Relaxed structures from a DFT study of a vacancy of O in Si2N2O (Cmc21)

They can include metastable forms and reference structures, such as a clean host or a free molecule. Learned potentials proposed many of the starting structures, and made any amorphous part.

A periodic cell (N64O31Si64), relaxed in HSE06:
159
Lattice="4.4423 8.2515 -9.7118 -4.4423 -8.2515 -9.7118 -13.327 -2.7505 0" pbc="T T T"
N -1.856 -0.681 -18.674
Si -11.763 -3.592 -16.983
Si -10.523 -0.833 -17.024
Si -7.338 -0.831 -17.012
Si -1.557 -0.841 -16.986
O -8.93 -1.124 -16.855
O -13.324 -3.922 -16.696
N -11.394 -2.083 -16.23
N -6.435 -2.078 -16.238
N -2.503 -2.069 -16.243
N -6.92 0.666 -16.242
N -1.93 0.669 -16.232
Si -10.448 -4.683 -14.563
Si -7.307 -4.683 -14.563
Si -11.753 -1.932 -14.557
Si -6.03 -1.922 -14.573
Si -2.879 -1.922 -14.57
Si -10.463 0.825 -14.575
Si -7.312 0.828 -14.574
Si -1.567 0.82 -14.559
O -8.888 1.146 -14.353
O -8.878 -4.364 -14.32
O -4.454 -1.601 -14.346
O 0.004 1.136 -14.306
N -10.821 -6.193 -13.806
N -11.368 -3.439 -13.806
N -6.394 -3.43 -13.813
N -2.502 -3.43 -13.814
N -10.832 -0.681 -13.812
N -6.945 -0.678 -13.811
N -1.951 -0.686 -13.807
N -6.391 2.068 -13.81
N -2.489 2.067 -13.81
Si -10.434 -6.349 -12.134
Si -7.279 -6.348 -12.123
Si -11.738 -3.589 -12.134
Si -6.021 -3.57 -12.142
Si -2.877 -3.57 -12.143
Si -10.461 -0.822 -12.139
Si -7.317 -0.818 -12.139
Si -1.56 -0.83 -12.138
Si -6.01 1.928 -12.136
Si -2.868 1.923 -12.138
Si -1.58 4.677 -12.138
Si 1.566 4.68 -12.138
O -8.858 -6.687 -11.888
O -13.314 -3.907 -11.897
O -4.449 -3.879 -11.896
O -8.888 -1.132 -11.895
O -4.439 1.6 -11.901
O -0.007 4.362 -11.898
N -15.309 -7.579 -11.386
N -11.403 -7.571 -11.387
N -10.797 -4.828 -11.386
N -6.919 -4.828 -11.385
N -11.371 -2.075 -11.384
N -6.402 -2.066 -11.384
N -2.488 -2.069 -11.384
N -10.843 0.684 -11.382
N -6.935 0.688 -11.382
N -1.937 0.682 -11.385
N -6.381 3.442 -11.385
N -2.507 3.435 -11.382
N 1.946 6.191 -11.386
Si -16.456 -10.191 -9.722
Si -14.974 -7.456 -9.709
Si -11.793 -7.442 -9.715
Si -5.753 -7.44 -9.722
Si -10.431 -4.701 -9.71
Si -7.249 -4.71 -9.707
Si -11.74 -1.929 -9.712
Si -6.02 -1.913 -9.715
Si -2.874 -1.914 -9.715
Si -10.461 0.834 -9.712
Si -7.314 0.838 -9.711
Si -1.567 0.831 -9.712
Si -6.04 3.604 -9.707
Si -2.887 3.589 -9.71
Si -1.551 6.335 -9.713
Si 1.602 6.353 -9.709
O -13.384 -7.222 -9.458
O -4.447 -1.59 -9.486
O 0.011 1.123 -9.465
O -8.888 1.152 -9.477
O -4.462 3.919 -9.455
O 0.023 6.666 -9.468
O -8.84 -4.495 -9.441
N -15.492 -8.933 -8.953
N -11.364 -8.934 -8.96
N -10.891 -6.186 -8.959
N -6.719 -6.184 -8.953
N -11.326 -3.431 -8.959
N -6.393 -3.418 -8.956
N -2.507 -3.419 -8.956
N -10.836 -0.673 -8.956
N -6.936 -0.669 -8.954
N -1.951 -0.675 -8.956
N -6.396 2.084 -8.955
N -2.493 2.078 -8.96
N -7.024 4.822 -8.961
N -1.946 4.825 -8.96
N 1.95 4.832 -8.955
Si -10.442 -6.348 -7.306
Si -7.255 -6.342 -7.316
Si -11.731 -3.59 -7.292
Si -6.021 -3.572 -7.283
Si -2.877 -3.57 -7.284
Si -10.46 -0.825 -7.285
Si -7.315 -0.821 -7.283
Si -1.56 -0.83 -7.289
Si -6.009 1.921 -7.286
Si -2.866 1.917 -7.288
Si -1.586 4.674 -7.285
Si 1.564 4.676 -7.286
O -8.848 -6.655 -7.166
O -13.31 -3.903 -7.071
O -4.438 1.592 -7.053
O -4.449 -3.882 -7.042
O -8.887 -1.134 -7.047
O -0.011 4.37 -7.043
N -15.3 -7.578 -6.531
N -10.813 -4.84 -6.535
N -6.928 -4.831 -6.534
N -11.367 -2.081 -6.531
N -6.404 -2.07 -6.524
N -2.484 -2.069 -6.527
N -10.848 0.678 -6.524
N -6.933 0.682 -6.523
N -1.939 0.677 -6.531
N -6.374 3.429 -6.527
N -2.494 3.422 -6.526
Si -10.449 -4.682 -4.861
Si -7.306 -4.682 -4.862
Si -11.749 -1.929 -4.861
Si -6.024 -1.923 -4.853
Si -2.875 -1.923 -4.858
Si -10.463 0.825 -4.853
Si -7.316 0.826 -4.851
Si -1.569 0.824 -4.858
O -8.878 -4.366 -4.621
O -4.449 -1.602 -4.624
O 0.005 1.132 -4.624
O -8.889 1.151 -4.619
N -11.367 -3.435 -4.105
N -6.394 -3.434 -4.1
N -2.497 -3.43 -4.1
N -10.838 -0.683 -4.095
N -6.956 -0.687 -4.094
N -1.955 -0.679 -4.101
N -2.483 2.065 -4.092
Si -11.764 -3.587 -2.439
Si -10.497 -0.842 -2.413
Si -7.343 -0.835 -2.422
Si -1.557 -0.835 -2.436
O -13.324 -3.964 -2.21
O -8.918 -1.166 -2.171
N -11.477 -2.062 -1.672
N -6.395 -2.066 -1.67
N -1.848 0.689 -1.671

A periodic cell (N64O31Si64, charge +2), relaxed in HSE06:
159
Lattice="4.4423 8.2515 -9.7118 -4.4423 -8.2515 -9.7118 -13.327 -2.7505 0" pbc="T T T"
N -1.956 -0.679 -18.664
Si -11.772 -3.638 -17.012
Si -1.587 -0.828 -16.995
Si -11.037 -0.728 -17.033
Si -6.731 -0.731 -17.034
O -13.339 -3.899 -16.755
N -11.399 -2.103 -16.212
N -6.361 -2.102 -16.21
N -2.507 -2.068 -16.239
N -6.876 0.702 -16.233
N -1.948 0.683 -16.24
Si -10.453 -4.687 -14.561
Si -7.319 -4.684 -14.559
Si -2.858 -1.926 -14.563
Si -1.583 0.828 -14.566
Si -11.77 -1.942 -14.504
Si -5.997 -1.943 -14.5
Si -10.472 0.827 -14.543
Si -7.3 0.825 -14.543
O -8.885 1.123 -14.436
O -8.887 -4.337 -14.334
O -4.435 -1.593 -14.322
O -0.004 1.16 -14.335
N -10.824 -6.189 -13.81
N -11.382 -3.446 -13.802
N -6.39 -3.445 -13.798
N -2.495 -3.433 -13.811
N -10.827 -0.687 -13.81
N -6.941 -0.687 -13.809
N -1.94 -0.681 -13.814
N -6.401 2.077 -13.81
N -2.5 2.07 -13.815
Si -1.571 4.656 -12.159
Si -10.451 -6.334 -12.14
Si -7.319 -6.334 -12.135
Si -11.76 -3.588 -12.126
Si -6.013 -3.593 -12.12
Si -2.875 -3.577 -12.142
Si -10.453 -0.832 -12.125
Si -7.312 -0.833 -12.123
Si -1.57 -0.826 -12.14
Si -6.012 1.92 -12.136
Si -2.873 1.917 -12.144
Si 1.573 4.673 -12.132
O -8.887 -6.66 -11.885
O -13.329 -3.907 -11.892
O -4.441 -3.911 -11.891
O -8.883 -1.157 -11.904
O -4.444 1.595 -11.904
O 0.001 4.352 -11.9
N -15.27 -7.57 -11.38
N -11.383 -7.575 -11.381
N -10.832 -4.827 -11.383
N -6.948 -4.825 -11.378
N -11.384 -2.073 -11.386
N -6.381 -2.073 -11.384
N -2.498 -2.069 -11.389
N -10.825 0.68 -11.386
N -6.939 0.68 -11.387
N -1.946 0.681 -11.387
N -6.386 3.43 -11.388
N -2.498 3.427 -11.39
N 1.952 6.18 -11.384
Si -16.239 -10.224 -9.76
Si -1.531 6.275 -9.763
Si -14.905 -7.4 -9.722
Si -11.75 -7.404 -9.723
Si -6.035 -7.426 -9.713
Si -10.461 -4.651 -9.719
Si -7.321 -4.671 -9.709
Si -11.76 -1.909 -9.712
Si -6.013 -1.92 -9.709
Si -2.869 -1.897 -9.724
Si -10.444 0.827 -9.712
Si -7.309 0.828 -9.711
Si -1.569 0.839 -9.717
Si -6.005 3.57 -9.72
Si -2.879 3.571 -9.722
Si 1.593 6.319 -9.713
O -4.456 -7.116 -9.457
O -8.892 -4.359 -9.456
O -4.439 -1.611 -9.46
O -8.877 1.157 -9.472
O -0.002 1.168 -9.472
O -4.442 3.92 -9.469
O 0.013 6.631 -9.464
O -13.327 -7.204 -9.431
N -15.36 -8.927 -8.963
N -11.294 -8.93 -8.964
N -10.854 -6.161 -8.953
N -6.939 -6.178 -8.955
N -11.388 -3.419 -8.959
N -6.398 -3.428 -8.958
N -2.473 -3.406 -8.953
N -10.825 -0.677 -8.959
N -6.934 -0.677 -8.957
N -1.945 -0.667 -8.957
N -6.381 2.071 -8.957
N -2.501 2.075 -8.956
N -6.944 4.812 -8.96
N -1.942 4.813 -8.96
N 1.961 4.819 -8.955
Si -7.303 -6.322 -7.287
Si -10.431 -6.24 -7.299
Si -6.031 -3.57 -7.289
Si -11.766 -3.548 -7.287
Si -2.902 -3.486 -7.299
Si -10.449 -0.823 -7.286
Si -7.315 -0.827 -7.286
Si -1.564 -0.8 -7.287
Si -6.009 1.91 -7.285
Si -2.875 1.919 -7.285
Si -1.551 4.614 -7.301
Si 1.591 4.669 -7.285
O -8.886 -6.648 -7.06
O -4.446 -3.897 -7.067
O -13.328 -3.899 -7.041
O -8.882 -1.157 -7.042
O -4.441 1.599 -7.033
O 0.013 4.344 -7.05
N -15.34 -7.546 -6.52
N -10.834 -4.787 -6.523
N -6.938 -4.819 -6.53
N -11.39 -2.051 -6.529
N -6.384 -2.066 -6.53
N -2.496 -2.035 -6.518
N -10.816 0.686 -6.527
N -6.941 0.681 -6.529
N -1.936 0.697 -6.525
N -6.385 3.426 -6.525
N -2.503 3.434 -6.524
Si -7.316 -4.674 -4.858
Si -11.759 -1.91 -4.857
Si -6.014 -1.922 -4.858
Si -10.447 0.831 -4.855
Si -7.314 0.826 -4.858
Si -1.567 0.835 -4.85
Si -10.458 -4.658 -4.848
Si -2.871 -1.905 -4.841
O -8.887 -4.357 -4.614
O -4.443 -1.607 -4.605
O -8.88 1.156 -4.603
O 0 1.163 -4.602
N -11.387 -3.424 -4.106
N -6.387 -3.435 -4.111
N -2.486 -3.425 -4.095
N -10.825 -0.676 -4.1
N -6.941 -0.683 -4.102
N -1.939 -0.675 -4.095
N -2.505 2.067 -4.095
Si -11.756 -3.589 -2.441
Si -10.45 -0.826 -2.436
Si -7.318 -0.831 -2.438
Si -1.567 -0.826 -2.425
O -13.324 -3.898 -2.176
O -8.885 -1.15 -2.166
N -11.377 -2.076 -1.687
N -6.392 -2.082 -1.691
N -1.948 0.679 -1.67

A periodic cell (N64O31Si64, charge -2), relaxed in HSE06:
159
Lattice="4.4423 8.2515 -9.7118 -4.4423 -8.2515 -9.7118 -13.327 -2.7505 0" pbc="T T T"
N -1.899 -0.799 -18.759
Si -1.356 -0.622 -17.129
Si -11.813 -3.577 -16.998
Si -10.537 -0.846 -17.04
Si -7.348 -0.831 -17.01
O -8.936 -1.12 -16.851
O -13.288 -4.058 -16.526
N -2.434 -2.003 -16.292
N -11.38 -2.089 -16.223
N -6.441 -2.073 -16.233
N -6.931 0.67 -16.244
N -2.074 0.665 -16.135
Si -10.438 -4.669 -14.583
Si -11.774 -1.942 -14.568
Si -6.001 -1.922 -14.574
Si -2.835 -1.892 -14.646
Si -10.469 0.806 -14.586
Si -7.31 0.82 -14.573
Si -7.296 -4.688 -14.542
Si -1.602 0.82 -14.536
O -4.429 -1.605 -14.373
O -8.89 1.12 -14.354
O -8.868 -4.351 -14.318
O -0.014 1.131 -14.309
N -10.804 -6.18 -13.813
N -11.371 -3.443 -13.806
N -6.386 -3.424 -13.805
N -2.481 -3.406 -13.832
N -10.843 -0.695 -13.818
N -6.924 -0.679 -13.809
N -1.959 -0.679 -13.773
N -6.397 2.066 -13.811
N -2.478 2.096 -13.766
Si -2.866 -3.56 -12.167
Si -10.463 -0.832 -12.151
Si 1.559 4.667 -12.16
Si -7.22 -6.388 -12.07
Si -10.403 -6.339 -12.14
Si -11.739 -3.595 -12.138
Si -6.019 -3.577 -12.132
Si -7.312 -0.824 -12.141
Si -1.565 -0.829 -12.126
Si -6.016 1.928 -12.134
Si -2.872 1.928 -12.114
Si -1.589 4.674 -12.131
O -8.838 -6.663 -11.885
O -13.314 -3.9 -11.878
O -4.438 -3.854 -11.911
O -8.887 -1.142 -11.916
O -4.445 1.59 -11.892
O -0.018 4.333 -11.919
N -15.312 -7.578 -11.403
N -11.378 -7.563 -11.39
N -10.798 -4.827 -11.388
N -6.908 -4.825 -11.372
N -11.37 -2.082 -11.386
N -6.402 -2.065 -11.378
N -2.48 -2.072 -11.371
N -10.848 0.668 -11.399
N -6.943 0.684 -11.383
N -1.942 0.684 -11.364
N -6.381 3.436 -11.392
N -2.519 3.441 -11.359
N 1.916 6.168 -11.429
Si -16.518 -10.175 -9.759
Si 1.555 6.302 -9.751
Si -14.984 -7.47 -9.721
Si -11.798 -7.436 -9.724
Si -10.423 -4.702 -9.714
Si -7.236 -4.743 -9.69
Si -11.736 -1.938 -9.714
Si -6.027 -1.918 -9.707
Si -2.876 -1.922 -9.709
Si -10.481 0.824 -9.723
Si -7.325 0.841 -9.711
Si -1.568 0.83 -9.697
Si -6.065 3.617 -9.708
Si -2.903 3.588 -9.689
Si -1.586 6.326 -9.71
O -13.39 -7.207 -9.485
O -8.84 -4.481 -9.45
O -4.45 -1.591 -9.482
O -8.902 1.143 -9.489
O 0.014 1.116 -9.459
O -0.021 6.627 -9.492
Si -5.548 -7.499 -9.368
O -4.478 3.905 -9.447
N -15.484 -8.941 -8.966
N -11.386 -8.931 -8.962
N -10.903 -6.182 -8.961
N -11.332 -3.439 -8.961
N -2.51 -3.426 -8.954
N -10.819 -0.695 -8.967
N -6.939 -0.665 -8.952
N -6.405 2.083 -8.961
N -7.05 4.821 -8.976
N 1.889 4.777 -8.99
N -6.722 -6.174 -8.905
N -6.404 -3.413 -8.945
N -1.959 -0.676 -8.945
N -2.488 2.078 -8.944
N -1.974 4.825 -8.941
Si -10.457 -6.337 -7.307
Si -7.265 -6.328 -7.285
Si -11.735 -3.58 -7.293
Si -6.032 -3.571 -7.275
Si -2.881 -3.576 -7.281
Si -10.461 -0.805 -7.289
Si -7.311 -0.808 -7.279
Si -1.568 -0.827 -7.276
Si -6.005 1.945 -7.292
Si -2.859 1.921 -7.269
Si -1.568 4.68 -7.272
Si 1.597 4.757 -7.29
O -8.875 -6.601 -7.156
O -13.314 -3.891 -7.074
O -4.434 1.593 -7.061
O -4.454 -3.871 -7.034
O -8.885 -1.122 -7.042
O 0.008 4.412 -7.034
N -15.301 -7.585 -6.54
N -10.835 -4.833 -6.532
N -6.945 -4.802 -6.504
N -11.365 -2.07 -6.54
N -6.397 -2.055 -6.521
N -2.48 -2.075 -6.522
N -10.84 0.7 -6.544
N -6.925 0.697 -6.528
N -1.944 0.675 -6.514
N -2.476 3.423 -6.509
N -6.338 3.457 -6.549
Si -10.462 -4.681 -4.861
Si -11.746 -1.92 -4.866
Si -6.013 -1.917 -4.851
Si -10.456 0.845 -4.874
Si -7.302 0.842 -4.856
Si -7.314 -4.673 -4.841
Si -2.854 -1.924 -4.844
Si -1.569 0.82 -4.831
O -8.892 -4.369 -4.605
O -4.436 -1.615 -4.622
O -8.876 1.147 -4.621
O 0.01 1.146 -4.641
N -2.503 -3.454 -4.121
N -11.379 -3.435 -4.122
N -6.411 -3.414 -4.088
N -10.827 -0.672 -4.119
N -6.927 -0.668 -4.098
N -1.935 -0.69 -4.09
N -2.477 2.065 -4.073
Si -11.766 -3.582 -2.445
Si -10.486 -0.844 -2.434
Si -7.323 -0.819 -2.432
Si -1.56 -0.797 -2.382
O -13.318 -3.986 -2.227
O -8.896 -1.124 -2.199
N -11.397 -2.086 -1.701
N -6.414 -2.071 -1.67
N -1.817 0.69 -1.627

A periodic cell (N64O31Si64, charge -1, net moment 1 μB), relaxed in HSE06:
159
Lattice="4.4423 8.2515 -9.7118 -4.4423 -8.2515 -9.7118 -13.327 -2.7505 0" pbc="T T T"
N -1.934 -0.688 -18.675
Si -11.669 -3.532 -16.998
Si -10.093 -0.829 -16.99
Si -1.529 -0.811 -17.005
Si -7.699 -0.819 -16.916
O -13.265 -3.777 -16.752
N -7.042 0.71 -16.261
N -11.137 -2.073 -16.24
N -6.62 -2.077 -16.232
N -2.432 -2.067 -16.246
N -1.962 0.68 -16.249
Si -10.452 -4.68 -14.569
Si -7.304 -4.68 -14.57
Si -11.669 -1.914 -14.609
Si -6.084 -1.911 -14.605
Si -2.89 -1.905 -14.595
Si -10.409 0.82 -14.578
Si -7.363 0.815 -14.58
Si -1.538 0.829 -14.591
O -4.481 -1.612 -14.458
O 0.054 1.111 -14.442
O -8.878 -4.384 -14.326
O -8.886 1.232 -14.187
N -10.849 -6.182 -13.808
N -11.349 -3.423 -13.815
N -6.402 -3.424 -13.812
N -2.512 -3.411 -13.822
N -10.834 -0.661 -13.791
N -6.921 -0.66 -13.783
N -1.967 -0.666 -13.819
N -6.387 2.055 -13.828
N -2.44 2.077 -13.812
Si -11.746 -3.571 -12.151
Si -1.575 -0.825 -12.151
Si -6.012 1.917 -12.159
Si 1.567 4.674 -12.153
Si -10.463 -6.331 -12.135
Si -7.308 -6.33 -12.14
Si -6.022 -3.57 -12.145
Si -2.875 -3.569 -12.147
Si -10.457 -0.815 -12.133
Si -7.311 -0.817 -12.13
Si -2.856 1.924 -12.149
Si -1.577 4.688 -12.128
O -8.884 -6.643 -11.912
O -13.324 -3.889 -11.931
O -4.448 -3.881 -11.907
O -8.885 -1.131 -11.877
O -4.432 1.605 -11.928
O -0.005 4.363 -11.901
N -15.284 -7.563 -11.398
N -11.377 -7.573 -11.377
N -10.833 -4.818 -11.386
N -6.929 -4.823 -11.383
N -11.374 -2.069 -11.383
N -6.402 -2.073 -11.374
N -2.496 -2.063 -11.388
N -10.844 0.688 -11.376
N -6.927 0.685 -11.371
N -1.942 0.68 -11.386
N -6.388 3.425 -11.392
N -2.488 3.429 -11.385
N 1.935 6.184 -11.385
Si -16.161 -10.145 -9.695
Si -14.899 -7.429 -9.719
Si -11.773 -7.438 -9.696
Si -5.996 -7.425 -9.712
Si -10.454 -4.682 -9.712
Si -7.305 -4.678 -9.711
Si -11.749 -1.927 -9.713
Si -6.017 -1.925 -9.708
Si -2.873 -1.928 -9.712
Si -10.473 0.838 -9.708
Si -7.321 0.83 -9.708
Si -1.568 0.821 -9.714
Si -6.013 3.572 -9.721
Si -2.863 3.574 -9.714
Si 1.541 6.34 -9.713
Si -1.626 6.368 -9.671
O -4.425 -7.106 -9.469
O -13.336 -7.037 -9.511
O -8.878 -4.356 -9.478
O -4.445 -1.593 -9.478
O 0.005 1.136 -9.473
O -8.896 1.152 -9.466
O -4.439 3.867 -9.479
O -0.029 6.673 -9.464
N -15.228 -8.922 -8.954
N -10.832 -6.185 -8.963
N -6.936 -6.188 -8.957
N -11.368 -3.431 -8.956
N -6.376 -3.438 -8.951
N -2.505 -3.435 -8.966
N -10.839 -0.676 -8.956
N -6.946 -0.684 -8.953
N -1.948 -0.685 -8.958
N -6.4 2.07 -8.954
N -2.482 2.066 -8.958
N -6.906 4.829 -8.967
N -1.965 4.826 -8.958
N 1.915 4.825 -8.959
N -11.471 -8.934 -8.918
Si -10.489 -6.352 -7.286
Si -7.333 -6.335 -7.286
Si -11.746 -3.584 -7.285
Si -5.988 -3.592 -7.28
Si -2.829 -3.616 -7.286
Si -10.472 -0.819 -7.284
Si -7.315 -0.833 -7.281
Si -1.571 -0.841 -7.287
Si -6.012 1.917 -7.287
Si -2.863 1.914 -7.288
Si -1.643 4.722 -7.278
Si 1.543 4.701 -7.285
O -13.322 -3.898 -7.054
O -4.438 1.589 -7.062
O -8.905 -6.657 -7.044
O -4.415 -3.92 -7.03
O -8.895 -1.123 -7.036
O -0.046 4.488 -7.019
N -15.154 -7.563 -6.553
N -10.821 -4.819 -6.535
N -6.932 -4.826 -6.531
N -11.379 -2.073 -6.53
N -6.39 -2.08 -6.53
N -2.49 -2.083 -6.536
N -10.885 0.682 -6.533
N -6.93 0.673 -6.526
N -1.949 0.667 -6.529
N -6.382 3.418 -6.529
N -2.487 3.413 -6.528
Si -10.452 -4.691 -4.861
Si -7.298 -4.675 -4.856
Si -11.751 -1.931 -4.858
Si -6.016 -1.919 -4.856
Si -2.87 -1.939 -4.865
Si -10.482 0.838 -4.865
Si -7.323 0.827 -4.858
Si -1.572 0.815 -4.857
O -8.874 -4.379 -4.614
O -4.443 -1.599 -4.628
O -8.902 1.146 -4.647
O 0.001 1.128 -4.621
N -11.363 -3.433 -4.101
N -6.394 -3.421 -4.094
N -2.507 -3.447 -4.116
N -10.848 -0.671 -4.106
N -6.94 -0.677 -4.099
N -1.954 -0.69 -4.101
N -2.48 2.065 -4.098
Si -11.75 -3.575 -2.428
Si -10.467 -0.821 -2.432
Si -7.316 -0.824 -2.421
Si -1.573 -0.833 -2.429
O -13.326 -3.899 -2.197
O -8.893 -1.136 -2.209
N -11.38 -2.067 -1.674
N -6.405 -2.064 -1.655
N -1.944 0.678 -1.672

A periodic cell (N64O31Si64, charge +1, net moment 1 μB), relaxed in HSE06:
159
Lattice="4.4423 8.2515 -9.7118 -4.4423 -8.2515 -9.7118 -13.327 -2.7505 0" pbc="T T T"
N -1.935 -0.681 -18.669
Si -11.723 -3.593 -17.003
Si -10.526 -0.788 -17.015
Si -7.244 -0.79 -17.015
Si -1.558 -0.817 -16.998
O -13.3 -3.831 -16.746
N -11.268 -2.088 -16.226
N -6.497 -2.087 -16.225
N -2.463 -2.068 -16.243
N -6.967 0.693 -16.237
N -1.959 0.681 -16.242
Si -10.451 -4.686 -14.566
Si -7.311 -4.684 -14.564
Si -11.728 -1.931 -14.552
Si -6.035 -1.927 -14.552
Si -2.871 -1.916 -14.58
Si -1.565 0.828 -14.577
Si -10.458 0.837 -14.542
Si -7.316 0.835 -14.544
O -4.458 -1.597 -14.398
O 0.022 1.137 -14.389
O -8.881 -4.356 -14.332
O -8.887 1.156 -14.326
N -10.834 -6.187 -13.813
N -11.366 -3.436 -13.81
N -6.395 -3.433 -13.809
N -2.505 -3.423 -13.817
N -10.821 -0.678 -13.806
N -6.949 -0.678 -13.806
N -1.954 -0.674 -13.814
N -6.385 2.071 -13.813
N -2.473 2.073 -13.812
Si -10.449 -6.332 -12.144
Si -7.308 -6.333 -12.137
Si -11.754 -3.584 -12.138
Si -6.018 -3.582 -12.135
Si -2.878 -3.574 -12.147
Si -10.457 -0.827 -12.126
Si -7.316 -0.828 -12.127
Si -1.571 -0.829 -12.144
Si -6.006 1.92 -12.138
Si -2.862 1.918 -12.145
Si -1.575 4.669 -12.147
Si 1.565 4.678 -12.133
O -8.88 -6.656 -11.9
O -13.326 -3.905 -11.912
O -4.446 -3.898 -11.901
O -8.886 -1.147 -11.89
O -4.435 1.596 -11.91
O -0.005 4.357 -11.894
N -15.282 -7.57 -11.389
N -11.375 -7.575 -11.387
N -10.83 -4.826 -11.385
N -6.939 -4.824 -11.382
N -11.382 -2.073 -11.386
N -6.39 -2.071 -11.383
N -2.496 -2.071 -11.386
N -10.836 0.683 -11.383
N -6.937 0.682 -11.384
N -1.941 0.677 -11.385
N -6.383 3.429 -11.388
N -2.494 3.427 -11.387
N 1.943 6.186 -11.381
Si -16.196 -10.19 -9.728
Si -14.897 -7.402 -9.731
Si -11.761 -7.405 -9.73
Si -6.006 -7.421 -9.71
Si -10.453 -4.668 -9.716
Si -7.31 -4.676 -9.71
Si -11.755 -1.922 -9.712
Si -6.016 -1.923 -9.71
Si -2.874 -1.915 -9.717
Si -10.462 0.832 -9.71
Si -7.319 0.828 -9.711
Si -1.568 0.825 -9.714
Si -6.006 3.568 -9.718
Si -2.871 3.568 -9.719
Si -1.57 6.314 -9.728
Si 1.568 6.336 -9.71
O -13.329 -7.097 -9.474
O -4.428 -7.096 -9.459
O -8.882 -4.36 -9.465
O -4.444 -1.603 -9.469
O 0.002 1.146 -9.468
O -8.89 1.156 -9.472
O -4.438 3.896 -9.468
O -0.01 6.667 -9.464
N -15.25 -8.934 -8.967
N -11.405 -8.936 -8.966
N -10.837 -6.181 -8.958
N -6.936 -6.185 -8.955
N -11.377 -3.43 -8.958
N -6.384 -3.434 -8.956
N -2.495 -3.429 -8.958
N -10.833 -0.678 -8.959
N -6.943 -0.682 -8.959
N -1.947 -0.681 -8.956
N -6.39 2.069 -8.957
N -2.489 2.069 -8.957
N -6.919 4.822 -8.959
N -1.956 4.821 -8.958
N 1.932 4.823 -8.959
Si -10.459 -6.306 -7.291
Si -7.321 -6.331 -7.286
Si -11.757 -3.572 -7.287
Si -6.012 -3.583 -7.285
Si -2.874 -3.555 -7.289
Si -10.461 -0.825 -7.286
Si -7.317 -0.832 -7.286
Si -1.567 -0.825 -7.286
Si -6.01 1.909 -7.288
Si -2.869 1.912 -7.287
Si -1.595 4.661 -7.29
Si 1.569 4.685 -7.285
O -8.898 -6.66 -7.044
O -13.325 -3.906 -7.047
O -4.433 -3.912 -7.039
O -8.89 -1.141 -7.04
O -4.439 1.591 -7.049
O -0.018 4.43 -7.026
N -15.249 -7.558 -6.524
N -10.834 -4.816 -6.527
N -6.939 -4.825 -6.532
N -11.382 -2.069 -6.53
N -6.389 -2.074 -6.533
N -2.492 -2.066 -6.525
N -10.854 0.68 -6.531
N -6.937 0.675 -6.53
N -1.943 0.678 -6.527
N -6.38 3.419 -6.528
N -2.496 3.421 -6.527
Si -10.45 -4.669 -4.856
Si -7.306 -4.675 -4.859
Si -11.755 -1.921 -4.859
Si -6.017 -1.921 -4.861
Si -2.875 -1.915 -4.852
Si -10.465 0.834 -4.862
Si -7.32 0.826 -4.861
Si -1.568 0.825 -4.854
O -8.879 -4.363 -4.616
O -4.446 -1.597 -4.618
O 0.002 1.145 -4.612
O -8.892 1.153 -4.626
N -11.374 -3.429 -4.102
N -6.388 -3.43 -4.105
N -2.505 -3.428 -4.098
N -10.835 -0.676 -4.104
N -6.945 -0.682 -4.105
N -1.946 -0.681 -4.096
N -2.49 2.066 -4.097
Si -11.752 -3.584 -2.434
Si -10.458 -0.826 -2.437
Si -7.317 -0.829 -2.436
Si -1.568 -0.828 -2.425
O -13.323 -3.903 -2.186
O -8.888 -1.139 -2.18
N -11.375 -2.073 -1.678
N -6.398 -2.074 -1.677
N -1.936 0.682 -1.669
